Relaxed structures from a DFT study of MoOCl4 adsorbed on bare anatase TiO2(101)

They can include metastable forms and reference structures, such as a clean host or a free molecule. Learned potentials proposed many of the starting structures, and made any amorphous part.

A slab (Cl4MoO97Ti48), relaxed in r2SCAN+rVV10 with the first 36 atoms held:
150
Lattice="11.3252 0 0 0 10.2475 0 0 0 34" pbc="T T F"
O 3.773 1.525 5
O 7.548 1.525 5
O 11.323 1.525 5
O 1.885 6.649 5
O 5.661 6.649 5
O 9.436 6.649 5
O 1.886 3.627 5.66
O 5.661 3.627 5.66
O 9.436 3.627 5.66
O 3.773 8.751 5.66
O 7.548 8.751 5.66
O 11.323 8.751 5.66
Ti 3.774 3.12 5.878
Ti 7.549 3.12 5.878
Ti 11.324 3.12 5.878
Ti 1.886 8.243 5.878
Ti 5.661 8.243 5.878
Ti 9.436 8.243 5.878
Ti 3.773 0.345 6.408
Ti 7.548 0.345 6.408
Ti 11.323 0.345 6.408
O 3.773 5.083 6.402
O 7.548 5.083 6.402
O 11.323 5.083 6.402
Ti 1.885 5.469 6.408
Ti 5.66 5.469 6.408
Ti 9.435 5.469 6.408
O 1.886 10.207 6.402
O 5.661 10.207 6.402
O 9.436 10.207 6.402
O 3.773 2.171 7.378
O 7.549 2.171 7.378
O 11.324 2.171 7.378
O 1.886 7.295 7.378
O 5.661 7.295 7.378
O 9.436 7.295 7.378
O 1.885 5.046 8.448
O 5.661 5.045 8.449
O 9.435 5.044 8.448
O 3.774 10.157 8.466
O 7.547 10.161 8.454
O 11.324 10.159 8.46
Ti 3.778 1.645 9.316
Ti 7.547 1.669 9.322
Ti 11.32 1.66 9.32
Ti 1.887 6.809 9.304
Ti 5.661 6.798 9.319
Ti 9.435 6.798 9.319
O 1.887 2.065 9.368
O 5.659 2.066 9.371
O 9.437 2.066 9.37
O 0 7.198 9.372
O 3.772 7.197 9.375
O 7.548 7.199 9.372
O -0.001 3.565 9.931
O 3.773 3.566 9.929
O 7.548 3.565 9.935
Ti 1.89 3.933 9.973
Ti 5.655 3.948 9.986
Ti 9.438 3.948 9.985
O 1.885 8.687 9.959
O 5.66 8.688 9.96
O 9.437 8.689 9.957
Ti 3.775 9.066 10.046
Ti 7.548 9.079 10.002
Ti 11.322 9.074 10.018
O 7.549 0.614 10.845
O 1.889 5.741 10.839
O 5.654 5.739 10.841
O 9.44 5.737 10.839
O 0.001 0.611 10.851
O 3.771 0.612 10.855
O 1.887 3.537 11.944
O 5.655 3.539 11.947
O 9.442 3.537 11.948
O 0.004 8.653 11.99
O 3.769 8.651 12.006
O 7.546 8.663 11.973
Ti 1.888 5.374 12.74
Ti 3.785 0.159 12.82
Ti 7.546 0.2 12.821
Ti 11.313 0.182 12.823
Ti 5.661 5.332 12.799
Ti 9.435 5.331 12.797
O 1.887 0.58 12.869
O 5.66 0.581 12.86
O 9.436 0.581 12.86
O 0.001 5.721 12.866
O 3.77 5.72 12.881
O 7.548 5.722 12.852
O 0 2.077 13.434
O 3.772 2.08 13.434
O 7.548 2.081 13.424
Ti 1.892 2.449 13.438
O 9.434 7.204 13.442
Ti 5.653 2.48 13.473
Ti 9.437 2.482 13.476
O 1.884 7.195 13.492
O 5.662 7.201 13.461
Ti 7.548 7.608 13.502
Ti 3.781 7.579 13.63
Ti 11.315 7.6 13.553
O 1.885 4.245 14.307
O 5.67 4.237 14.326
O 9.428 4.237 14.327
O 3.781 9.383 14.385
O 7.547 9.375 14.364
O 11.318 9.376 14.373
O 5.664 1.998 15.419
O 9.438 1.995 15.426
O 7.559 7.143 15.442
O 1.888 2.031 15.454
O 11.263 7.145 15.49
O 3.811 7.156 15.529
Ti 1.911 3.99 16.172
O 3.774 4.23 16.322
O 7.553 4.234 16.345
O 11.323 4.237 16.313
Ti 9.443 3.843 16.362
Ti 5.669 3.853 16.356
Ti 3.803 8.917 16.408
Ti 11.293 8.94 16.419
Ti 7.545 8.967 16.413
O 1.885 9.404 16.374
O 5.655 9.358 16.433
O 9.441 9.355 16.426
Ti 1.892 0.997 16.88
Ti 5.658 1.087 16.939
Ti 9.438 1.079 16.946
O 1.883 5.741 16.942
Ti 7.552 6.185 16.938
Ti 11.305 6.167 17.043
O 3.753 0.61 17.15
O 7.55 0.571 17.149
O 5.683 5.688 17.125
O 9.421 5.676 17.143
O 0.013 0.583 17.173
Ti 3.793 6.151 17.22
O 5.674 2.692 17.78
O 9.446 2.684 17.791
O 0.021 7.811 17.844
O 7.549 7.792 17.811
O 1.827 2.797 17.895
O 3.763 7.843 17.878
Cl 3.591 5.071 19.339
Cl 0.173 4.909 19.363
Mo 1.645 3.02 19.776
O 0.449 1.906 20.05
Cl 3.466 1.702 20.15
Cl 1.809 3.921 21.869

A slab (Cl4MoO97Ti48), relaxed in r2SCAN+rVV10 with the first 36 atoms held:
150
Lattice="11.3252 0 0 0 10.2475 0 0 0 34" pbc="T T F"
O 3.773 1.525 5
O 7.548 1.525 5
O 11.323 1.525 5
O 1.885 6.649 5
O 5.661 6.649 5
O 9.436 6.649 5
O 1.886 3.627 5.66
O 5.661 3.627 5.66
O 9.436 3.627 5.66
O 3.773 8.751 5.66
O 7.548 8.751 5.66
O 11.323 8.751 5.66
Ti 3.774 3.12 5.878
Ti 7.549 3.12 5.878
Ti 11.324 3.12 5.878
Ti 1.886 8.243 5.878
Ti 5.661 8.243 5.878
Ti 9.436 8.243 5.878
Ti 3.773 0.345 6.408
Ti 7.548 0.345 6.408
Ti 11.323 0.345 6.408
O 3.773 5.083 6.402
O 7.548 5.083 6.402
O 11.323 5.083 6.402
Ti 1.885 5.469 6.408
Ti 5.66 5.469 6.408
Ti 9.435 5.469 6.408
O 1.886 10.207 6.402
O 5.661 10.207 6.402
O 9.436 10.207 6.402
O 3.773 2.171 7.378
O 7.549 2.171 7.378
O 11.324 2.171 7.378
O 1.886 7.295 7.378
O 5.661 7.295 7.378
O 9.436 7.295 7.378
O 1.884 5.044 8.449
O 5.661 5.044 8.449
O 9.436 5.041 8.454
O 3.774 10.164 8.452
O 7.548 10.161 8.465
O 11.323 10.162 8.459
Ti 0.002 1.664 9.32
Ti 3.774 1.671 9.32
Ti 7.543 1.653 9.318
Ti 1.887 6.799 9.318
Ti 5.662 6.799 9.319
Ti 9.436 6.8 9.3
O 1.885 2.07 9.37
O 5.662 2.069 9.371
O 9.435 2.068 9.37
O 3.774 7.2 9.368
O 7.552 7.197 9.375
O 11.321 7.197 9.373
O 3.773 3.566 9.941
O 7.549 3.566 9.935
O 11.321 3.565 9.939
Ti 9.432 3.928 9.994
Ti 1.884 3.952 9.989
Ti 5.665 3.951 9.989
O 1.884 8.691 9.952
O 5.663 8.69 9.955
O 9.436 8.687 9.954
Ti 3.774 9.078 9.998
Ti 7.55 9.069 10.034
Ti 11.322 9.075 10.013
O 3.772 0.615 10.841
O 1.887 5.741 10.837
O 5.665 5.742 10.839
O 9.433 5.736 10.84
O 7.554 0.615 10.856
O 11.316 0.616 10.851
O 5.676 3.544 11.95
O 1.871 3.546 11.953
O 9.43 3.528 11.975
O 3.776 8.667 11.965
O 7.555 8.658 11.996
O 11.318 8.662 11.981
Ti 9.436 5.362 12.734
Ti 0.006 0.197 12.818
Ti 3.773 0.206 12.813
Ti 7.537 0.18 12.819
Ti 1.888 5.339 12.8
Ti 5.66 5.338 12.801
O 1.882 0.591 12.86
O 5.663 0.59 12.86
O 9.433 0.596 12.882
O 3.774 5.724 12.852
O 7.555 5.721 12.873
O 11.321 5.731 12.851
O 3.771 2.093 13.399
O 1.889 7.213 13.436
O 5.661 7.208 13.448
O 7.549 2.08 13.472
O 11.321 2.078 13.465
Ti 9.431 2.445 13.515
Ti 1.886 2.491 13.481
Ti 5.662 2.49 13.479
O 9.438 7.2 13.483
Ti 0.002 7.604 13.532
Ti 3.775 7.615 13.499
Ti 7.547 7.589 13.586
O 1.879 4.255 14.333
O 5.653 4.252 14.328
O 9.462 4.271 14.32
O 3.772 9.378 14.351
O 7.55 9.379 14.371
O 11.313 9.379 14.361
O 1.926 2.02 15.42
O 5.602 2.021 15.415
O 3.77 7.14 15.444
O 9.433 2.079 15.544
O 0.068 7.155 15.471
O 7.503 7.154 15.505
Ti 9.417 3.984 16.166
O 7.549 4.263 16.305
Ti 1.881 3.865 16.372
Ti 5.661 3.866 16.367
O 0.003 4.256 16.372
O 3.775 4.251 16.355
Ti 7.495 8.946 16.389
Ti 0.039 8.98 16.392
Ti 3.77 8.959 16.41
O 1.891 9.363 16.387
O 5.645 9.352 16.396
O 9.43 9.426 16.405
Ti 1.898 1.091 16.93
Ti 5.637 1.093 16.925
O 9.449 5.773 16.944
Ti 3.776 6.188 16.948
Ti 9.411 0.96 17.02
Ti 0.016 6.208 17.017
O 0.019 0.608 17.1
O 7.511 0.609 17.067
Ti 7.547 6.185 17.132
O 3.768 0.561 17.173
O 1.902 5.69 17.167
O 5.648 5.69 17.162
O 1.882 2.696 17.786
O 5.675 2.695 17.78
O 3.767 7.799 17.815
O 11.318 7.85 17.821
O 9.431 2.886 17.916
O 7.546 7.854 17.851
Cl 7.837 5.006 19.333
Cl 9.354 0.643 19.469
Cl 10.992 5.221 19.622
Mo 9.763 3.201 19.717
Cl 0.369 2.402 20.596
O 8.727 2.998 20.997

A slab (Cl4MoO97Ti48), relaxed in r2SCAN+rVV10 with the first 36 atoms held:
150
Lattice="11.3252 0 0 0 10.2475 0 0 0 34" pbc="T T F"
O 3.773 1.525 5
O 7.548 1.525 5
O 11.323 1.525 5
O 1.885 6.649 5
O 5.661 6.649 5
O 9.436 6.649 5
O 1.886 3.627 5.66
O 5.661 3.627 5.66
O 9.436 3.627 5.66
O 3.773 8.751 5.66
O 7.548 8.751 5.66
O 11.323 8.751 5.66
Ti 3.774 3.12 5.878
Ti 7.549 3.12 5.878
Ti 11.324 3.12 5.878
Ti 1.886 8.243 5.878
Ti 5.661 8.243 5.878
Ti 9.436 8.243 5.878
Ti 3.773 0.345 6.408
Ti 7.548 0.345 6.408
Ti 11.323 0.345 6.408
O 3.773 5.083 6.402
O 7.548 5.083 6.402
O 11.323 5.083 6.402
Ti 1.885 5.469 6.408
Ti 5.66 5.469 6.408
Ti 9.435 5.469 6.408
O 1.886 10.207 6.402
O 5.661 10.207 6.402
O 9.436 10.207 6.402
O 3.773 2.171 7.378
O 7.549 2.171 7.378
O 11.324 2.171 7.378
O 1.886 7.295 7.378
O 5.661 7.295 7.378
O 9.436 7.295 7.378
O 5.658 5.043 8.449
O 9.437 5.043 8.45
O 1.885 5.037 8.458
O 3.774 10.163 8.461
O 7.549 10.165 8.45
O 11.324 10.163 8.463
Ti 3.776 1.661 9.32
Ti 7.548 1.672 9.319
Ti 11.318 1.657 9.318
Ti 1.887 6.796 9.297
Ti 5.662 6.799 9.318
Ti 9.437 6.798 9.319
O 1.885 2.069 9.368
O 5.659 2.071 9.37
O 9.437 2.071 9.371
O 0.003 7.195 9.377
O 3.77 7.195 9.375
O 7.549 7.2 9.367
O -0.001 3.565 9.944
O 3.77 3.564 9.944
O 7.548 3.566 9.946
O 1.887 8.686 9.948
O 9.439 8.691 9.949
Ti 1.883 3.924 10.004
Ti 5.658 3.951 9.991
Ti 9.438 3.952 9.994
O 5.658 8.691 9.95
Ti 0.001 9.07 10.027
Ti 3.771 9.073 10.02
Ti 7.549 9.077 9.995
O 7.547 0.616 10.838
O 1.889 5.731 10.84
O 5.664 5.742 10.837
O 9.437 5.742 10.838
O 0.009 0.62 10.855
O 3.758 0.618 10.854
O 1.88 3.52 12.001
O 5.637 3.546 11.953
O 9.454 3.546 11.957
O 0.009 8.665 11.983
O 3.765 8.665 11.983
O 7.551 8.67 11.959
Ti 1.89 5.359 12.726
Ti 3.777 0.199 12.82
Ti 7.547 0.212 12.808
Ti 11.313 0.195 12.815
Ti 5.664 5.341 12.799
Ti 9.437 5.339 12.804
O 1.882 0.607 12.901
O 5.653 0.599 12.853
O 9.439 0.601 12.856
O 0.009 5.726 12.857
O 3.77 5.729 12.855
O 7.55 5.72 12.856
O 7.545 2.099 13.396
O 5.664 7.215 13.428
O 9.436 7.213 13.432
O 0.001 2.078 13.507
O 3.765 2.078 13.495
Ti 5.66 2.492 13.484
Ti 9.436 2.495 13.49
O 1.89 7.202 13.478
Ti 3.776 7.603 13.543
Ti 7.55 7.618 13.493
Ti 1.883 2.446 13.566
Ti 0.001 7.592 13.555
O 1.902 4.288 14.333
O 5.657 4.26 14.331
O 9.454 4.263 14.336
O 7.544 9.381 14.339
O 3.765 9.38 14.359
O 11.323 9.379 14.353
O 5.705 2.024 15.414
O 9.349 2.036 15.42
O 7.542 7.143 15.438
O 3.85 7.158 15.48
O 11.266 7.155 15.473
O 1.888 2.128 15.656
Ti 1.887 3.977 16.153
O 7.555 4.266 16.342
Ti 5.665 3.878 16.363
Ti 9.444 3.874 16.381
O 0.011 4.252 16.365
O 3.786 4.275 16.374
Ti 3.831 8.981 16.386
Ti 7.539 8.957 16.404
Ti 11.245 8.971 16.361
O 1.882 9.429 16.391
O 5.67 9.368 16.363
O 9.405 9.357 16.365
Ti 5.679 1.099 16.927
Ti 9.4 1.099 16.925
O 1.893 5.809 16.94
Ti 7.554 6.191 16.946
O 11.261 0.616 17.019
Ti 3.789 6.222 17.048
O 3.812 0.608 17.106
Ti 1.867 0.868 17.139
Ti 0.004 6.212 17.077
O 7.538 0.553 17.184
O 5.681 5.693 17.187
O 9.425 5.698 17.16
O 5.694 2.708 17.772
O 9.438 2.698 17.788
O 7.543 7.806 17.811
O 3.784 7.869 17.828
O 11.301 7.875 17.815
O 1.983 3.07 18.113
O 3.341 5.268 19.157
Cl 1.735 0.393 19.358
Cl 0.276 5.135 19.398
Mo 2.44 3.906 19.613
Cl 4.125 2.577 20.286
Cl 1.661 3.843 21.767

A slab (Cl4MoO97Ti48), relaxed in r2SCAN+rVV10 with the first 36 atoms held:
150
Lattice="11.3252 0 0 0 10.2475 0 0 0 34" pbc="T T F"
O 3.773 1.525 5
O 7.548 1.525 5
O 11.323 1.525 5
O 1.885 6.649 5
O 5.661 6.649 5
O 9.436 6.649 5
O 1.886 3.627 5.66
O 5.661 3.627 5.66
O 9.436 3.627 5.66
O 3.773 8.751 5.66
O 7.548 8.751 5.66
O 11.323 8.751 5.66
Ti 3.774 3.12 5.878
Ti 7.549 3.12 5.878
Ti 11.324 3.12 5.878
Ti 1.886 8.243 5.878
Ti 5.661 8.243 5.878
Ti 9.436 8.243 5.878
Ti 3.773 0.345 6.408
Ti 7.548 0.345 6.408
Ti 11.323 0.345 6.408
O 3.773 5.083 6.402
O 7.548 5.083 6.402
O 11.323 5.083 6.402
Ti 1.885 5.469 6.408
Ti 5.66 5.469 6.408
Ti 9.435 5.469 6.408
O 1.886 10.207 6.402
O 5.661 10.207 6.402
O 9.436 10.207 6.402
O 3.773 2.171 7.378
O 7.549 2.171 7.378
O 11.324 2.171 7.378
O 1.886 7.295 7.378
O 5.661 7.295 7.378
O 9.436 7.295 7.378
O 1.887 5.043 8.448
O 11.323 10.164 8.45
O 5.66 5.039 8.456
O 9.434 5.043 8.451
O 3.774 10.164 8.457
O 7.549 10.161 8.467
Ti 7.552 1.639 9.312
Ti 3.771 1.668 9.32
Ti 11.32 1.673 9.32
Ti 1.885 6.798 9.318
Ti 5.663 6.802 9.3
Ti 9.436 6.796 9.319
O 1.887 2.07 9.369
O 5.662 2.069 9.368
O 9.434 2.068 9.372
O 3.777 7.194 9.374
O 7.546 7.193 9.379
O 11.324 7.197 9.37
O 3.776 3.564 9.943
O 7.547 3.567 9.941
O 11.322 3.565 9.943
O 1.888 8.69 9.947
O 5.66 8.686 9.947
O 9.435 8.689 9.95
Ti 1.886 3.949 9.987
Ti 5.669 3.928 9.992
Ti 9.427 3.949 9.992
Ti 3.775 9.075 10.005
Ti 11.322 9.078 9.993
Ti 7.549 9.059 10.059
O 11.324 0.614 10.839
O 1.886 5.738 10.838
O 5.667 5.735 10.842
O 9.433 5.741 10.843
O 3.782 0.617 10.85
O 7.537 0.619 10.856
O 1.899 3.541 11.952
O 5.661 3.529 11.987
O 9.422 3.544 11.955
O 3.783 8.663 11.971
O 7.545 8.66 11.994
O 11.32 8.666 11.96
Ti 5.668 5.367 12.731
Ti 3.763 0.202 12.815
Ti 7.559 0.157 12.808
Ti 11.317 0.206 12.81
Ti 1.885 5.334 12.798
Ti 9.436 5.334 12.803
O 1.888 0.592 12.853
O 5.661 0.596 12.89
O 9.431 0.589 12.854
O 3.779 5.718 12.857
O 7.545 5.715 12.883
O 11.324 5.715 12.86
O 11.321 2.089 13.4
O 1.886 7.21 13.42
O 3.776 2.073 13.481
O 7.546 2.082 13.469
Ti 5.675 2.442 13.513
Ti 1.882 2.485 13.477
Ti 9.426 2.483 13.481
O 5.659 7.203 13.464
O 9.439 7.205 13.45
Ti 3.772 7.601 13.508
Ti 11.322 7.613 13.49
Ti 7.553 7.564 13.657
O 1.893 4.248 14.335
O 9.433 4.245 14.339
O 5.664 4.281 14.345
O 11.318 9.376 14.346
O 3.765 9.368 14.352
O 7.555 9.384 14.369
O 1.821 2.011 15.416
O 9.479 2.011 15.419
O 0.024 7.141 15.432
O 3.727 7.136 15.452
O 7.573 7.156 15.515
O 5.684 2.079 15.555
Ti 5.695 3.979 16.168
O 3.779 4.248 16.349
Ti 1.903 3.852 16.362
Ti 9.439 3.867 16.365
O 0.011 4.226 16.375
O 7.538 4.234 16.398
Ti 7.603 8.907 16.369
Ti 11.31 8.949 16.403
Ti 3.712 8.964 16.376
O 1.87 9.345 16.381
O 5.661 9.409 16.355
O 9.445 9.353 16.397
Ti 1.865 1.074 16.918
Ti 9.453 1.092 16.933
Ti 0.003 6.179 16.93
Ti 5.697 0.908 16.974
Ti 3.761 6.196 16.985
O 3.741 0.582 17.069
O 7.568 0.613 17.101
O 5.647 5.733 17.053
O 9.465 5.704 17.089
O 0 0.554 17.174
O 1.882 5.677 17.153
Ti 7.556 6.147 17.337
O 1.959 2.674 17.788
O 9.443 2.691 17.784
O 3.775 7.828 17.808
O 11.322 7.785 17.807
O 7.531 7.891 17.862
O 5.503 2.815 17.999
Cl 5.585 0.402 19.441
Cl 7.567 5.317 19.432
Cl 3.866 4.845 19.603
Mo 4.867 2.775 19.697
Cl 3.094 1.845 20.753
O 6.044 3.057 20.822
